Relaxed structures: Hf3Ir3GaGe2

Films of Hf3Ir3GaGe2 with (10-10) faces were cut to different thicknesses. Each has the bulk's composition, and bare surfaces. Indices refer to the conventional cell of the ordered crystal (P-62m). The in-plane lattice was held at the bulk's, and all atoms relaxed.

Hf3Ir3GaGe2 (P-62m), relaxed in PBEsol:
{"group": "P-62m", "cell": {"a": 6.502, "c": 3.965}, "sites": [["Ga", "1a", 0, 0, 0], ["Ge", "2d", "1/3", "2/3", 0.5], ["Hf", "3f", 0, 0.4291, 0], ["Ir", "3g", 0, 0.7545, 0.5]]}

The (10-10) surface of Hf3Ir3GaGe2 (P-62m), 5.6 Å film, relaxed in r2SCAN:
9
Lattice="6.528 0 0 0 3.989 0 0 0 17.8319" pbc="T T F"
Hf 4.502 0 6.679
Ge 0.154 1.995 6.756
Ir 2.658 1.995 7.41
Hf 0.254 0 8.916
Ga 3.002 0 8.916
Ir 4.964 1.995 8.916
Ir 2.658 1.995 10.422
Ge 0.154 1.995 11.075
Hf 4.502 0 11.153

The (10-10) surface of Hf3Ir3GaGe2 (P-62m), 5.6 Å film, relaxed in PBEsol:
9
Lattice="6.5021 0 0 0 3.9652 0 0 0 17.8319" pbc="T T F"
Hf 4.49 0 6.702
Ge 0.151 1.983 6.773
Ir 2.631 1.983 7.429
Hf 0.277 0 8.916
Ga 2.998 0 8.916
Ir 4.938 1.983 8.916
Ir 2.631 1.983 10.402
Hf 4.49 0 11.13
Ge 0.151 1.983 11.059

The (10-10) surface of Hf3Ir3GaGe2 (P-62m), 11.3 Å film, relaxed in r2SCAN:
18
Lattice="6.528 0 0 0 3.989 0 0 0 23.4627" pbc="T T F"
Ge 0.05 1.995 6.642
Hf 4.42 0 6.736
Ir 2.461 1.995 7.565
Hf 0.425 0 8.655
Ir 4.925 1.995 8.795
Ga 3.182 0 9.065
Ir 2.553 1.995 10.408
Ge 0.081 1.995 10.667
Hf 4.752 0 11.395
Hf 1.488 0 12.067
Ge 3.345 1.995 12.796
Ir 5.817 1.995 13.054
Ga 6.446 0 14.398
Ir 1.661 1.995 14.667
Hf 3.689 0 14.808
Ir 5.725 1.995 15.898
Hf 1.156 0 16.727
Ge 3.314 1.995 16.82

The (10-10) surface of Hf3Ir3GaGe2 (P-62m), 11.3 Å film, relaxed in PBEsol:
18
Lattice="6.5021 0 0 0 3.9652 0 0 0 23.4627" pbc="T T F"
Ge 0.056 1.983 6.659
Hf 4.412 0 6.77
Ir 2.438 1.983 7.588
Hf 0.439 0 8.68
Ir 4.899 1.983 8.794
Ga 3.173 0 9.08
Ir 2.542 1.983 10.413
Ge 0.073 1.983 10.667
Hf 4.726 0 11.395
Hf 1.475 0 12.068
Ge 3.324 1.983 12.796
Ir 5.793 1.983 13.049
Ga 6.424 0 14.383
Ir 1.648 1.983 14.669
Hf 3.69 0 14.783
Ir 5.689 1.983 15.875
Hf 1.161 0 16.693
Ge 3.307 1.983 16.804

The (10-10) surface of Hf3Ir3GaGe2 (P-62m), 16.9 Å film, relaxed in r2SCAN:
27
Lattice="6.528 0 0 0 3.989 0 0 0 29.0935" pbc="T T F"
Hf 4.386 0 6.698
Ge 0.031 1.995 6.662
Ir 2.484 1.995 7.518
Hf 0.366 0 8.695
Ir 4.898 1.995 8.823
Ga 3.135 0 9.022
Ir 2.5 1.995 10.363
Ge 0.042 1.995 10.715
Hf 4.725 0 11.334
Hf 1.453 0 12.087
Ge 3.336 1.995 12.684
Ir 5.796 1.995 13.149
Ga 0.067 0 14.547
Hf 3.774 0 14.547
Ir 1.669 1.995 14.547
Ir 5.796 1.995 15.944
Ge 3.336 1.995 16.409
Hf 1.453 0 17.006
Hf 4.725 0 17.76
Ge 0.042 1.995 18.379
Ir 2.5 1.995 18.73
Ga 3.135 0 20.072
Ir 4.898 1.995 20.271
Hf 0.366 0 20.399
Ir 2.484 1.995 21.576
Hf 4.386 0 22.395
Ge 0.031 1.995 22.431

The (10-10) surface of Hf3Ir3GaGe2 (P-62m), 16.9 Å film, relaxed in PBEsol:
27
Lattice="6.5021 0 0 0 3.9652 0 0 0 29.0935" pbc="T T F"
Hf 4.381 0 6.748
Ge 0.039 1.983 6.693
Ir 2.461 1.983 7.553
Hf 0.383 0 8.734
Ir 4.874 1.983 8.835
Ga 3.129 0 9.05
Ir 2.486 1.983 10.378
Ge 0.034 1.983 10.73
Hf 4.699 0 11.347
Hf 1.441 0 12.105
Ge 3.319 1.983 12.694
Ir 5.772 1.983 13.159
Ga 0.064 0 14.547
Hf 3.767 0 14.547
Ir 1.654 1.983 14.547
Ir 5.772 1.983 15.935
Ge 3.319 1.983 16.4
Hf 1.441 0 16.988
Hf 4.699 0 17.746
Ge 0.034 1.983 18.364
Ir 2.486 1.983 18.715
Ga 3.129 0 20.043
Ir 4.874 1.983 20.259
Hf 0.383 0 20.359
Ir 2.461 1.983 21.54
Hf 4.381 0 22.346
Ge 0.039 1.983 22.401

The (10-10) surface of Hf3Ir3GaGe2 (P-62m), 22.5 Å film, relaxed in r2SCAN:
36
Lattice="6.528 0 0 0 3.989 0 0 0 34.7242" pbc="T T F"
Ge 0.01 1.995 6.648
Hf 4.359 0 6.682
Ir 2.468 1.995 7.506
Hf 0.345 0 8.671
Ir 4.879 1.995 8.812
Ga 3.113 0 9.009
Ir 2.486 1.995 10.359
Ge 0.026 1.995 10.698
Hf 4.707 0 11.314
Hf 1.443 0 12.062
Ge 3.319 1.995 12.679
Ir 5.781 1.995 13.136
Ga 0.055 0 14.516
Hf 3.766 0 14.539
Ir 1.657 1.995 14.553
Ir 5.776 1.995 15.921
Ge 3.319 1.995 16.427
Hf 1.454 0 16.964
Hf 4.718 0 17.761
Ge 0.055 1.995 18.297
Ir 2.512 1.995 18.803
Hf 0.502 0 20.185
Ga 3.319 0 20.209
Ir 4.921 1.995 20.171
Ir 2.517 1.995 21.589
Ge 0.055 1.995 22.045
Hf 4.707 0 22.662
Hf 1.443 0 23.41
Ge 3.29 1.995 24.026
Ir 5.75 1.995 24.365
Ga 6.377 0 25.715
Ir 1.615 1.995 25.912
Hf 3.609 0 26.053
Ir 5.732 1.995 27.218
Hf 1.095 0 28.042
Ge 3.274 1.995 28.076

The (10-10) surface of Hf3Ir3GaGe2 (P-62m), 22.5 Å film, relaxed in PBEsol:
36
Lattice="6.5021 0 0 0 3.9652 0 0 0 34.7242" pbc="T T F"
Hf 4.363 0 6.746
Ge 0.022 1.983 6.691
Ir 2.444 1.983 7.554
Hf 0.365 0 8.726
Ir 4.857 1.983 8.833
Ga 3.109 0 9.048
Ir 2.475 1.983 10.383
Ge 0.02 1.983 10.725
Hf 4.682 0 11.34
Hf 1.431 0 12.096
Ge 3.303 1.983 12.701
Ir 5.758 1.983 13.153
Ga 0.049 0 14.528
Hf 3.755 0 14.555
Ir 1.642 1.983 14.563
Ir 5.75 1.983 15.923
Ge 3.301 1.983 16.432
Hf 1.439 0 16.958
Hf 4.69 0 17.767
Ge 0.05 1.983 18.292
Ir 2.499 1.983 18.801
Hf 0.504 0 20.17
Ga 3.3 0 20.196
Ir 4.893 1.983 20.161
Ir 2.507 1.983 21.572
Ge 0.052 1.983 22.024
Hf 4.682 0 22.628
Hf 1.431 0 23.384
Ge 3.271 1.983 23.999
Ir 5.726 1.983 24.341
Ga 6.36 0 25.676
Ir 1.606 1.983 25.891
Hf 3.616 0 25.998
Ir 5.696 1.983 27.171
Hf 1.112 0 27.978
Ge 3.273 1.983 28.033
